Relaxed point defects in Ba2BiInSe5 (Pnma)

Each is one defect in a periodic cell, named by the atoms that it adds and removes. Nearby atoms may have rearranged, and its site needn't be the most stable one. Unless it was free, the lattice is the bulk crystal's, which may come from another functional.

One interstitial Bi atom (Ba16Bi9In8Se40, charge +5), loosely relaxed in r2SCAN+rVV10:
73
Lattice="0 9.1806 9.5163 0 9.1806 -9.5163 -12.876 9.1806 0" pbc="T T T"
Se -10.197 15.942 -8.527
In -7.725 15.906 -7.968
Se -0.753 8.758 -7.9
Se -7.129 13.968 -6.357
Ba -10.623 18.192 -6.047
Se -3.638 11.474 -5.921
Ba -10.502 13.837 -5.855
Se -0.28 11.472 -5.481
Bi -6.089 11.476 -4.865
Bi -6.723 15.976 -4.47
Se -12.719 16 -4.219
Se -9.114 20.657 -3.806
Ba -2.309 9.193 -3.639
Se -9.109 11.475 -3.647
Ba -2.308 13.745 -3.632
Se -9.281 15.957 -3.649
In -11.66 20.657 -3.527
Se -5.83 18.707 -3.295
Se -5.59 9.45 -2.968
In -11.54 11.478 -3.015
Se -5.588 13.495 -2.96
Se -12.03 18.635 -1.896
Se -12.036 22.657 -1.881
Se -12.28 13.409 -1.516
In -5.173 11.468 -1.428
Ba -8.696 18.261 -1.449
Ba -8.698 23.048 -1.44
Se -2.87 6.906 -1.145
Ba -8.735 9.218 -1.111
Ba -8.732 13.73 -1.105
Se -2.868 16.041 -1.146
Se -2.619 11.47 -0.767
Se -6.29 6.786 -0.521
Se -6.29 16.166 -0.52
Bi -0.305 6.823 -0.421
Bi -0.302 16.127 -0.428
Bi -11.948 20.638 -0.105
Bi -12.656 11.472 0.511
Se -6.915 20.644 0.541
Se -6.648 11.469 0.599
Se -10.196 16.194 0.99
Se -9.365 20.657 1.025
Ba -4.395 8.944 1.143
Ba -4.402 14.001 1.135
Se -10.077 11.473 1.192
Ba -4.155 4.704 1.281
Ba -4.152 18.239 1.284
Se -0.525 8.902 1.538
Se -0.515 14.046 1.532
In -7.724 16.232 1.55
Se -0.753 5.005 1.619
Bi -1.67 11.479 2.039
Se -7.211 8.752 3.093
Se -7.214 14.193 3.086
In -1.221 7.001 3.202
In -1.221 15.939 3.197
Se -7.128 18.16 3.166
Ba -10.621 13.938 3.466
Se -3.74 11.475 3.725
Ba -10.503 18.292 3.666
Se -3.704 6.985 3.759
Se -3.704 15.953 3.755
Bi -6.557 11.477 4.322
Se -0.036 11.472 4.343
Bi -6.725 16.146 5.045
Se -12.719 16.122 5.301
Se -9.283 16.165 5.867
Ba -2.355 9.215 6.084
Ba -2.352 13.731 6.086
Se -5.829 13.424 6.227
In -5.472 11.472 7.826
Se -12.282 18.722 7.995
Se -3.093 11.471 8.697

One interstitial Bi atom (Ba16Bi9In8Se40, charge +3), relaxed in r2SCAN+rVV10:
73
Lattice="0 9.1806 9.5163 0 9.1806 -9.5163 -12.876 9.1806 0" pbc="T T T"
Se -10.214 15.981 -8.498
Se -0.755 8.827 -7.928
In -7.739 15.934 -7.942
Se -7.166 13.98 -6.356
Ba -10.62 18.232 -6.007
Se -3.576 11.471 -5.862
Ba -10.535 13.83 -5.897
Se -0.223 11.475 -5.424
Bi -6.079 11.471 -4.934
Bi -6.756 16.009 -4.454
Se -12.737 16.032 -4.261
Se -9.137 20.653 -3.801
Se -9.097 11.471 -3.686
Ba -2.288 9.214 -3.595
Ba -2.288 13.732 -3.6
Se -9.29 16.033 -3.597
In -11.686 20.655 -3.393
Se -5.767 18.692 -3.227
In -11.531 11.467 -3.063
Se -5.61 9.453 -3.007
Se -5.609 13.491 -3.009
Se -12.016 18.622 -1.824
Se -12.016 22.697 -1.832
Se -12.155 13.453 -1.578
In -5.231 11.473 -1.456
Ba -8.647 18.429 -1.267
Ba -8.646 22.879 -1.271
Se -2.879 6.875 -1.172
Se -2.883 16.071 -1.177
Ba -8.726 9.198 -1.13
Ba -8.724 13.744 -1.132
Se -2.701 11.469 -0.801
Se -6.31 6.792 -0.501
Se -6.308 16.15 -0.503
Bi -0.318 6.806 -0.427
Bi -0.326 16.139 -0.42
Bi -12.176 20.665 0.007
Bi -12.609 11.475 0.406
Se -6.532 20.652 0.467
Se -6.662 11.472 0.589
Se -10.208 16.146 1.014
Ba -4.412 8.924 1.137
Ba -4.409 14.019 1.138
Se -9.824 20.661 1.116
Ba -4.164 4.584 1.209
Se -10.048 11.474 1.174
Ba -4.165 18.356 1.209
Se -0.632 8.848 1.55
Se -0.75 4.942 1.586
Se -0.646 14.097 1.556
In -7.733 16.186 1.574
Bi -1.718 11.467 2.005
Se -7.212 8.789 3.101
Se -7.212 14.151 3.101
In -1.27 6.913 3.176
In -1.272 16.038 3.181
Se -7.163 18.143 3.156
Ba -10.619 13.897 3.507
Ba -10.53 18.3 3.612
Se -3.749 6.894 3.708
Se -3.782 11.472 3.683
Se -3.751 16.051 3.714
Se -0.111 11.478 4.354
Bi -6.535 11.471 4.464
Bi -6.755 16.116 5.059
Se -12.736 16.1 5.252
Se -9.289 16.095 5.916
Ba -2.32 9.206 6.006
Ba -2.321 13.739 6.008
Se -5.767 13.433 6.288
In -5.176 11.472 7.88
Se -12.156 18.668 7.943
Se -2.692 11.471 8.448

One interstitial Bi atom (Ba16Bi9In8Se40, charge +2, atomic moments summing to 0.7 μB), relaxed in r2SCAN+rVV10:
73
Lattice="0 9.1806 9.5163 0 9.1806 -9.5163 -12.876 9.1806 0" pbc="T T T"
Se -10.218 16.009 -8.482
Se -0.761 8.84 -7.924
In -7.745 15.979 -7.916
Se -7.178 13.999 -6.359
Ba -10.625 18.25 -5.96
Se -3.592 11.475 -5.878
Ba -10.557 13.82 -5.905
Se -0.219 11.474 -5.399
Bi -6.102 11.473 -4.956
Bi -6.76 16.02 -4.459
Se -12.749 15.998 -4.294
Se -9.154 20.654 -3.777
Se -9.122 11.473 -3.685
Ba -2.274 9.203 -3.63
Ba -2.272 13.746 -3.632
Se -9.288 16.026 -3.584
In -11.685 20.656 -3.351
In -11.581 11.467 -3.098
Se -5.782 18.654 -3.129
Se -5.628 9.456 -3.037
Se -5.627 13.491 -3.038
Se -12.005 18.539 -1.879
Se -12.002 22.783 -1.886
Se -12.134 13.46 -1.582
In -5.178 11.473 -1.5
Se -2.89 6.883 -1.177
Se -2.891 16.064 -1.179
Ba -8.67 18.425 -1.242
Ba -8.669 22.883 -1.242
Ba -8.719 9.218 -1.144
Ba -8.718 13.729 -1.141
Se -2.621 11.474 -1.014
Se -6.316 6.831 -0.474
Se -6.312 16.118 -0.476
Bi -0.325 6.805 -0.44
Bi -0.33 16.132 -0.428
Bi -12.155 20.665 -0.028
Bi -12.577 11.471 0.394
Se -6.537 20.652 0.501
Se -6.592 11.474 0.563
Se -10.213 16.115 1.034
Ba -4.171 4.6 1.207
Ba -4.395 8.959 1.174
Se -10.022 11.473 1.19
Ba -4.386 13.99 1.173
Ba -4.168 18.346 1.21
Se -9.833 20.657 1.181
Se -0.609 8.843 1.53
Se -0.656 14.088 1.526
Se -0.762 4.926 1.586
In -7.739 16.145 1.598
Bi -1.737 11.442 1.829
In -1.284 6.922 3.147
Se -7.217 8.829 3.127
Se -7.213 14.116 3.128
In -1.285 16.022 3.148
Se -7.175 18.125 3.157
Ba -10.623 13.877 3.558
Ba -10.555 18.306 3.608
Se -3.765 6.9 3.701
Se -3.766 16.051 3.704
Se -3.771 11.478 3.801
Se -0.145 11.474 4.327
Bi -6.42 11.475 4.555
Bi -6.757 16.105 5.059
Se -12.748 16.13 5.22
Se -9.287 16.1 5.932
Ba -2.33 9.22 6
Ba -2.334 13.726 5.997
Se -5.783 13.474 6.392
In -5.17 11.471 7.922
Se -12.134 18.66 7.94
Se -2.682 11.474 8.467

One interstitial In atom (Ba16Bi8In9Se40, charge +3), loosely relaxed in r2SCAN+rVV10:
73
Lattice="0 9.1806 9.5163 0 9.1806 -9.5163 -12.876 9.1806 0" pbc="T T T"
Se -10.221 16.056 -8.297
Se -0.849 8.944 -7.897
Se -7.269 14.164 -6.401
Se -3.564 11.495 -6.033
Ba -10.634 13.786 -5.78
Ba -10.497 18.276 -5.366
Bi -6.096 11.511 -5.168
Se -0.13 11.475 -5.201
Bi -6.758 16.077 -4.413
Se -12.717 16.042 -4.233
Se -9.099 11.546 -3.742
Ba -2.322 13.668 -3.685
Ba -2.244 9.26 -3.588
Se -9.12 20.709 -3.559
Se -9.251 16.007 -3.42
Se -5.591 9.498 -3.274
Se -5.679 13.473 -3.207
In -11.555 11.406 -3.06
In -11.653 20.763 -3.103
Se -5.685 18.663 -3.02
Se -12.079 13.571 -1.696
In -5.137 11.481 -1.646
Se -12.048 18.672 -1.619
Ba -8.372 9.251 -1.548
Se -12.008 22.75 -1.528
Se -2.842 6.922 -1.176
Ba -8.626 13.686 -1.16
Se -3.016 15.94 -1.227
Se -2.663 11.503 -1.055
Ba -8.614 22.92 -1.131
Ba -8.694 18.445 -1.029
Se -6.265 6.948 -0.471
Se -6.311 16.038 -0.476
Bi -0.564 15.814 -0.357
Bi -0.322 7 -0.325
Bi -0.047 2.782 0.278
Bi -12.503 20.686 0.345
Se -6.609 11.408 0.405
Se -6.59 20.712 0.555
In -11.29 9.126 0.67
Se -10.233 15.97 1.097
Ba -4.2 4.704 1.17
Ba -4.136 9.183 1.164
Se -10.205 11.365 1.218
Ba -4.236 13.791 1.212
Ba -4.281 18.275 1.174
Se -10.01 20.711 1.268
In -7.62 7.063 1.621
Se -0.746 8.938 1.632
In -7.739 16.009 1.587
Se -0.802 4.961 1.675
Se -0.855 13.978 1.708
Se -7.209 13.969 3.093
Se -7.211 18.05 3.082
In -1.299 7.038 3.247
Se -7.27 8.985 3.246
In -1.214 16.069 3.188
Se -3.6 11.467 3.615
Ba -10.597 18.281 3.596
Se -3.79 6.913 3.67
Ba -10.596 13.846 3.679
Se -3.714 16.109 3.679
Se -0.158 11.396 4.418
Bi -6.1 11.504 4.557
Bi -6.702 16.017 4.952
Se -12.739 16.006 5.26
Ba -2.294 13.717 5.902
Se -9.219 16.022 5.905
Ba -2.359 9.236 5.959
Se -5.635 13.543 6.455
Se -11.942 18.337 7.702
In -5.209 11.521 7.987
Se -2.662 11.447 8.463

One interstitial In atom (Ba16Bi8In9Se40, charge +1), relaxed in r2SCAN+rVV10:
73
Lattice="0 9.1806 9.5163 0 9.1806 -9.5163 -12.876 9.1806 0" pbc="T T T"
Se -10.175 16.097 -8.451
Se -0.732 8.852 -8.012
In -7.691 16.1 -7.914
In -1.64 11.465 -7.355
Se -7.168 14.075 -6.387
Ba -10.584 13.851 -5.933
Ba -10.539 18.296 -5.897
Se -3.753 11.459 -5.769
Se -0.051 11.459 -5.069
Bi -6.383 11.459 -4.942
Bi -6.712 16.077 -4.456
Se -12.695 16.116 -4.306
Se -9.113 11.458 -3.72
Se -9.012 20.64 -3.677
Se -9.239 16.075 -3.571
Ba -2.266 9.207 -3.513
Ba -2.265 13.713 -3.518
In -11.642 11.458 -3.274
Se -5.735 9.462 -3.104
Se -5.737 13.455 -3.102
Se -5.595 18.617 -3.082
In -11.452 20.639 -3.023
Se -11.999 13.551 -1.793
In -5.13 11.458 -1.568
Se -12.043 18.628 -1.551
Se -12.04 22.653 -1.55
Se -2.829 6.893 -1.188
Ba -8.649 9.23 -1.197
Ba -8.654 13.685 -1.196
Se -2.836 16.021 -1.192
Ba -8.642 18.391 -1.138
Ba -8.641 22.89 -1.137
Se -2.64 11.461 -1.036
Se -6.26 6.904 -0.466
Se -6.262 16.015 -0.465
Bi -0.271 6.937 -0.374
Bi -0.28 15.978 -0.371
Bi -12.317 11.445 0.066
Bi -12.499 20.641 0.387
Se -6.525 11.46 0.516
Se -6.552 20.642 0.513
Se -10.172 16.003 1.065
Ba -4.265 4.733 1.151
Ba -4.124 9.131 1.213
Se -9.918 11.452 1.185
Ba -4.126 13.789 1.213
Ba -4.263 18.188 1.156
Se -9.958 20.642 1.229
Se -0.721 4.887 1.505
Se -0.73 8.872 1.616
Se -0.733 14.042 1.619
In -7.69 15.999 1.605
In -1.227 6.837 3.136
In -1.227 16.079 3.137
Se -7.167 18.025 3.129
Se -7.149 8.91 3.152
Se -7.15 14.007 3.154
Se -3.531 11.458 3.617
Ba -10.542 13.803 3.619
Ba -10.583 18.249 3.581
Se -3.714 6.851 3.704
Se -3.713 16.065 3.708
Se -0.153 11.458 4.178
Bi -6.051 11.46 4.518
Bi -6.712 16.022 5.058
Se -12.695 15.985 5.211
Ba -2.227 9.196 5.924
Ba -2.227 13.719 5.926
Se -9.239 16.022 5.943
Se -5.595 13.486 6.432
Se -11.994 18.535 7.715
In -5.125 11.462 7.964
Se -2.629 11.461 8.521

One interstitial In atom (Ba16Bi8In9Se40, charge +2, atomic moments summing to 0.7 μB), relaxed in r2SCAN+rVV10:
73
Lattice="0 9.1806 9.5163 0 9.1806 -9.5163 -12.876 9.1806 0" pbc="T T T"
Se -10.174 16.122 -8.472
Se -0.69 8.905 -7.952
In -7.694 16.145 -7.922
In -1.687 11.458 -7.465
Se -7.174 14.114 -6.392
Ba -10.582 13.875 -5.965
Ba -10.516 18.3 -5.9
Se -3.69 11.459 -5.836
Se -0.071 11.457 -5.153
Bi -6.413 11.46 -5.022
Bi -6.712 16.092 -4.445
Se -12.691 16.105 -4.273
Se -9.075 11.459 -3.763
Se -9.06 20.64 -3.666
Se -9.243 16.082 -3.579
Ba -2.263 9.207 -3.508
Ba -2.263 13.71 -3.508
Se -5.712 9.487 -3.181
Se -5.711 13.43 -3.179
In -11.513 20.637 -3.054
Se -5.576 18.624 -3.026
Se -11.98 13.524 -1.814
In -5.133 11.457 -1.601
Se -12.093 18.638 -1.553
Se -12.094 22.639 -1.556
Se -2.836 6.88 -1.168
Ba -8.622 9.232 -1.229
Ba -8.622 13.687 -1.229
Se -2.836 16.036 -1.168
Ba -8.67 18.379 -1.126
Ba -8.672 22.9 -1.126
Se -2.647 11.458 -1.041
Se -6.26 6.929 -0.475
Se -6.259 15.989 -0.475
Bi -0.283 6.92 -0.38
Bi -0.283 15.994 -0.382
Bi -12.224 11.461 0.048
Bi -12.543 20.64 0.407
Se -6.508 11.458 0.491
Se -6.606 20.64 0.565
Se -10.173 15.975 1.046
Ba -4.313 4.772 1.174
Ba -4.125 9.148 1.224
Se -9.842 11.461 1.153
Ba -4.125 13.769 1.222
Ba -4.311 18.147 1.173
Se -9.994 20.639 1.207
Se -0.69 4.83 1.569
Se -0.716 8.819 1.62
Se -0.717 14.097 1.619
In -7.692 15.953 1.594
Se -7.174 17.985 3.122
In -1.229 6.815 3.174
Se -7.131 8.932 3.166
Se -7.131 13.985 3.166
In -1.228 16.104 3.17
Ba -10.517 13.798 3.62
Ba -10.581 18.225 3.552
Se -3.709 6.865 3.731
Se -3.533 11.459 3.654
Se -3.708 16.055 3.729
Se -0.159 11.458 4.143
Bi -6.045 11.459 4.572
Bi -6.711 16.007 5.07
Se -12.69 15.994 5.246
Ba -2.229 9.202 5.942
Ba -2.23 13.717 5.938
Se -9.242 16.018 5.937
In -11.62 20.637 6.182
Se -5.576 13.476 6.49
Se -11.98 18.575 7.706
In -5.15 11.46 8.043
Se -2.65 11.461 8.708

Se in place of one Ba atom (Ba15Bi8In8Se41, charge +2), loosely relaxed in r2SCAN+rVV10:
72
Lattice="0 9.1806 9.5163 0 9.1806 -9.5163 -12.876 9.1806 0" pbc="T T T"
Se -10.133 15.979 -8.404
In -7.635 16.038 -7.903
Se -0.742 8.902 -7.805
Se -7.186 14.04 -6.326
Ba -10.594 18.374 -6.003
Se -3.56 11.523 -5.908
Ba -10.559 13.846 -5.752
Se -0.14 11.589 -5.268
Bi -6.08 11.474 -4.973
Bi -6.748 16.078 -4.433
Se -12.714 16.09 -4.179
Se -9.069 20.726 -3.76
Ba -2.212 9.336 -3.573
Se -8.977 11.605 -3.585
Se -9.293 16.097 -3.589
Ba -2.257 13.746 -3.545
In -11.55 20.706 -3.248
Se -5.63 13.525 -3.055
Se -5.71 18.694 -3.136
Se -5.579 9.492 -3.022
Se -12.277 13.151 -2.059
Se -12.126 18.726 -1.687
Se -12.016 22.679 -1.582
In -5.219 11.531 -1.497
In -5.342 20.68 -1.521
Ba -8.695 18.434 -1.29
Ba -8.625 23.053 -1.327
Ba -8.65 9.257 -1.139
Ba -8.705 13.757 -1.13
Se -2.809 16.027 -1.052
Se -2.663 11.517 -0.958
Se -2.632 7.078 -0.9
Bi -12.868 15.694 -0.62
Se -6.296 16.132 -0.473
Se -6.177 6.931 -0.437
Bi -0.289 16.016 -0.137
Bi -12.593 11.358 0.109
Bi -12.801 20.718 0.132
Se -6.832 20.724 0.513
Se -6.57 11.553 0.609
Se -10.212 16.231 1.013
Se -10.092 11.52 1.051
Ba -4.185 4.643 1.232
Se -0.663 8.644 1.268
Ba -4.261 9.204 1.308
Ba -4.163 13.906 1.273
Ba -4.215 18.346 1.267
Se -0.603 4.797 1.463
Se -10.239 20.103 1.473
In -7.694 16.224 1.616
Se -0.705 13.998 1.806
Se -11.462 18.45 2.643
In -1.253 6.74 3.057
Se -7.22 14.166 3.121
Se -7.181 8.898 3.153
Se -7.205 18.186 3.176
In -1.262 16.074 3.267
Ba -10.579 13.995 3.573
Se -3.715 6.912 3.675
Se -3.467 11.54 3.712
Se -3.743 16.12 3.801
Se -12.868 20.086 3.96
Bi -6.074 11.532 4.473
Se -12.764 16.066 5.139
Bi -6.814 16.182 5.054
Ba -2.323 9.138 6.041
Se -9.303 16.174 5.985
Ba -2.486 13.846 6.071
In -11.382 20.144 6.083
Se -5.746 13.526 6.415
Se -12.109 18.445 7.829
Se -2.849 11.501 8.548

Se in place of one Ba atom (Ba15Bi8In8Se41, charge +4), loosely relaxed in r2SCAN+rVV10:
72
Lattice="0 9.1806 9.5163 0 9.1806 -9.5163 -12.876 9.1806 0" pbc="T T T"
Se -10.11 15.962 -8.43
In -7.62 16.074 -7.874
Se -0.82 8.887 -7.731
Se -7.062 14.127 -6.262
Ba -10.622 18.29 -5.953
Se -3.56 11.489 -5.894
Ba -10.547 13.823 -5.795
Se -0.153 11.612 -5.285
Bi -6.096 11.452 -5.016
Bi -6.737 16.088 -4.312
Se -12.825 16.047 -4.156
Se -9.068 20.728 -3.775
Se -9.022 11.475 -3.684
Ba -2.243 9.358 -3.579
Se -9.313 16.069 -3.579
Ba -2.25 13.676 -3.447
In -11.552 20.768 -3.268
Se -5.659 9.395 -3.118
Se -5.651 13.409 -3.066
Se -5.721 18.803 -3.034
Se -12.296 13.114 -2.003
Se -12.108 18.726 -1.761
In -5.23 11.386 -1.516
Se -12.063 22.674 -1.549
Ba -8.717 18.454 -1.285
Ba -8.675 23.019 -1.283
Ba -8.689 9.222 -1.175
Ba -8.681 13.655 -1.235
Se -2.772 16.045 -1.094
Se -2.714 11.471 -0.917
Bi -12.617 15.63 -0.633
Se -6.235 16.111 -0.628
Se -2.53 7.34 -0.54
Se -6.206 6.937 -0.447
Bi -0.3 16.003 -0.058
Bi -12.742 20.63 0.136
Bi -12.61 11.302 0.163
Se -6.851 20.827 0.549
Se -6.608 11.476 0.576
Se -10.218 16.073 0.917
Se -0.941 8.548 0.986
Se -10.064 11.361 0.996
Ba -4.177 13.886 1.197
Ba -4.229 18.368 1.202
Ba -4.121 4.721 1.406
In -7.685 16.132 1.391
Se -0.49 4.796 1.464
Ba -4.286 9.263 1.515
Se -10.219 20.289 1.457
Se -0.793 13.982 1.841
Se -11.391 18.699 2.786
In -0.808 6.832 3.003
Se -7.175 14.159 3.011
Se -7.324 18.172 2.953
Se -7.145 8.878 3.257
Ba -10.482 13.674 3.322
In -1.388 16.039 3.296
Se -3.467 11.624 3.793
Se -3.921 16.15 3.828
Se -3.172 6.932 3.971
Se -0.054 10.954 3.952
Bi -6.084 11.583 4.547
Bi -6.969 16.26 4.784
Se -12.205 16.145 5.23
Se -9.815 15.985 5.741
Ba -2.547 13.88 6.088
In -11.441 20.147 6.083
Ba -2.375 9.311 6.187
Se -5.828 13.658 6.409
Se -12.195 18.446 7.835
In -5.363 11.679 8.04
Se -2.865 11.679 8.615

Se in place of one Ba atom (Ba15Bi8In8Se41, charge -2), loosely relaxed in r2SCAN+rVV10:
72
Lattice="0 9.1806 9.5163 0 9.1806 -9.5163 -12.876 9.1806 0" pbc="T T T"
Se -10.25 16.091 -8.395
Se -0.69 8.999 -7.967
In -7.757 16.052 -7.938
In -1.143 7.015 -6.392
Se -7.236 14.052 -6.393
Ba -10.636 18.428 -5.965
Se -3.693 11.498 -5.882
Ba -10.662 13.769 -5.689
Se -0.209 11.494 -5.174
Bi -6.281 11.483 -4.954
Bi -6.744 16.103 -4.52
Se -12.694 16.231 -4.266
Se -9.193 20.766 -3.704
Se -9.087 11.592 -3.552
Ba -2.443 13.649 -3.563
Se -9.269 16.175 -3.632
Ba -2.275 9.273 -3.517
Se -5.721 18.687 -3.205
Se -5.791 13.553 -3.058
In -11.691 20.691 -3.089
Se -5.701 9.545 -3.003
Se -12.111 13.576 -1.972
In -5.193 11.589 -1.5
Se -12.15 18.693 -1.515
Se -12.167 22.604 -1.445
Se -2.884 6.776 -1.261
Ba -8.781 13.825 -1.176
Ba -8.76 18.465 -1.195
Se -2.891 16.109 -1.141
Ba -8.711 9.432 -0.998
Se -2.711 11.511 -0.967
Ba -8.824 22.817 -1.05
Se -6.396 6.859 -0.537
Bi -0.301 6.71 -0.406
Bi -0.313 16.101 -0.371
Se -6.309 16.163 -0.414
Bi -12.518 11.619 -0.162
Se -6.585 20.655 0.468
Se -6.601 11.59 0.578
Bi -12.49 20.573 0.594
Se -10.206 16.076 0.789
Ba -4.18 9.103 1.146
Se -10.125 11.627 1.116
Ba -4.183 4.627 1.194
Ba -4.173 13.93 1.219
Ba -4.072 18.344 1.175
Se -9.938 20.675 1.282
Se -0.769 4.807 1.599
Se -0.89 8.791 1.56
In -7.821 16.239 1.63
Se -0.771 14.126 1.655
Se -7.2 8.919 3.055
Se -6.788 18.103 3.1
In -1.239 6.862 3.171
Se -7.265 14.231 3.199
Ba -10.754 14.005 3.543
Se -3.795 6.869 3.636
Se -3.63 11.503 3.561
Se -3.644 16.083 3.742
Se -10.105 17.265 4.103
Se -0.17 11.412 4.169
Bi -6.176 11.536 4.421
Bi -6.46 16.184 5.012
In -11.151 19.366 5.317
Se -0.152 6.601 5.425
Ba -2.277 9.216 5.868
Ba -2.18 13.685 5.867
Se -9.101 16.324 6.041
Se -5.719 13.484 6.366
Se -12.052 18.579 7.681
In -5.204 11.477 7.893
Se -2.711 11.455 8.424

Se in place of one Ba atom (Ba15Bi8In8Se41, charge -4), loosely relaxed in r2SCAN+rVV10:
72
Lattice="0 9.1806 9.5163 0 9.1806 -9.5163 -12.876 9.1806 0" pbc="T T T"
Se -10.232 16.095 -8.371
Se -0.716 9.021 -7.999
In -7.752 16.083 -7.89
Se -7.123 14.081 -6.381
Ba -10.647 18.437 -5.956
Se -3.691 11.442 -5.872
Ba -10.652 13.744 -5.693
Se -0.171 11.535 -5.145
Bi -6.327 11.404 -5.004
Bi -6.584 16.109 -4.522
Se -12.69 16.239 -4.334
Se -9.149 11.431 -3.677
Ba -2.444 13.7 -3.657
Se -9.165 16.134 -3.654
Se -9.164 20.705 -3.661
Ba -2.257 9.259 -3.517
Se -5.804 13.471 -3.123
Se -5.727 18.709 -3.087
Se -5.713 9.486 -3.049
In -11.67 20.727 -3.041
Se -12.103 13.623 -1.952
In -5.173 11.524 -1.542
Se -12.12 18.708 -1.503
Se -12.096 22.624 -1.396
Se -2.85 6.733 -1.292
Ba -8.712 13.666 -1.318
Ba -8.756 18.413 -1.162
Ba -8.77 9.288 -1.134
Se -2.926 16.138 -1.107
Se -2.7 11.541 -1.025
Ba -8.73 22.833 -1.034
Bi -0.311 16.168 -0.476
Bi -0.288 6.744 -0.371
Se -6.254 6.873 -0.387
Se -6.252 16.107 -0.398
Bi -12.485 11.678 -0.109
Se -6.607 11.554 0.517
Se -10.12 15.82 0.537
Se -6.559 20.662 0.544
Bi -12.482 20.58 0.666
Se -10.073 11.564 1.091
Ba -4.316 9.117 1.242
Ba -4.157 13.904 1.219
Ba -4.046 4.71 1.303
Ba -4.17 18.325 1.254
Se -9.911 20.719 1.295
Se -1.149 8.938 1.385
Se -0.772 14.167 1.602
In -7.839 16.118 1.584
Se -0.65 4.997 1.78
Se -7.197 8.945 3.13
In -1.21 16.211 3.078
In -0.61 7.28 3.246
Se -7.284 14.13 3.181
Se -10.886 17.438 3.232
Se -7.137 18.033 3.158
Se -3.669 11.512 3.596
Se -3.558 6.97 3.706
Ba -10.64 14.133 3.708
Se -3.693 16.104 3.747
Se -0.201 11.517 4.192
Bi -6.193 11.547 4.522
Bi -6.785 16.088 5.129
In -11.206 19.141 5.099
Se -0.153 6.654 5.688
Ba -2.323 9.243 5.923
Ba -2.151 13.697 5.853
Se -9.2 15.981 6.239
Se -5.639 13.511 6.415
Se -12.118 18.686 7.643
In -5.166 11.529 7.983
Se -2.686 11.498 8.502

Se in place of one Ba atom (Ba15Bi8In8Se41, charge +3, atomic moments summing to 0.6 μB), loosely relaxed in r2SCAN+rVV10:
72
Lattice="0 9.1806 9.5163 0 9.1806 -9.5163 -12.876 9.1806 0" pbc="T T T"
Se -10.115 15.986 -8.414
In -7.624 16.06 -7.881
Se -0.75 8.877 -7.795
Se -7.124 14.086 -6.296
Ba -10.609 18.339 -5.973
Se -3.561 11.491 -5.912
Ba -10.539 13.845 -5.774
Se -0.143 11.569 -5.266
Bi -6.096 11.445 -5.009
Bi -6.739 16.077 -4.368
Se -12.774 16.052 -4.161
Se -9.069 20.74 -3.764
Ba -2.216 9.356 -3.588
Se -8.982 11.572 -3.62
Se -9.299 16.091 -3.574
Ba -2.248 13.716 -3.538
In -11.552 20.713 -3.24
Se -5.624 9.434 -3.082
Se -5.653 13.454 -3.086
Se -5.708 18.747 -3.088
Se -12.278 13.127 -2.02
Se -12.096 18.692 -1.716
In -5.2 11.455 -1.518
Se -12.015 22.648 -1.547
Ba -8.701 18.454 -1.27
Ba -8.639 23.039 -1.3
Ba -8.679 13.721 -1.175
Ba -8.664 9.277 -1.116
Se -2.77 16.025 -1.08
Se -2.68 11.525 -0.975
Se -2.548 7.337 -0.592
Bi -12.673 15.604 -0.591
Se -6.25 16.11 -0.546
Se -6.193 6.949 -0.441
Bi -0.264 15.985 -0.118
Bi -12.606 11.334 0.146
Bi -12.701 20.635 0.169
Se -6.819 20.77 0.536
Se -6.59 11.556 0.577
Se -10.221 16.157 0.938
Se -1.007 8.548 0.985
Se -10.09 11.48 1.051
Ba -4.136 13.88 1.208
Ba -4.194 18.346 1.223
Ba -4.17 4.662 1.326
Ba -4.354 9.255 1.439
Se -0.577 4.799 1.492
In -7.678 16.156 1.505
Se -10.211 20.219 1.5
Se -0.716 13.978 1.81
Se -11.443 18.608 2.748
In -1.126 6.853 3.016
Se -7.228 14.153 3.084
Se -7.277 18.174 3.05
Se -7.192 8.896 3.22
In -1.299 16.052 3.264
Ba -10.578 13.878 3.468
Se -3.48 11.552 3.736
Se -3.564 6.904 3.806
Se -3.795 16.109 3.783
Se -0.018 10.944 3.986
Bi -6.092 11.556 4.514
Bi -6.959 16.224 4.943
Se -12.617 16.085 5.138
Se -9.459 16.162 5.936
Ba -2.481 13.788 5.976
Ba -2.318 9.174 6.097
In -11.383 20.132 6.087
Se -5.755 13.609 6.408
Se -12.122 18.448 7.849
In -5.337 11.586 8.014
Se -2.843 11.596 8.556
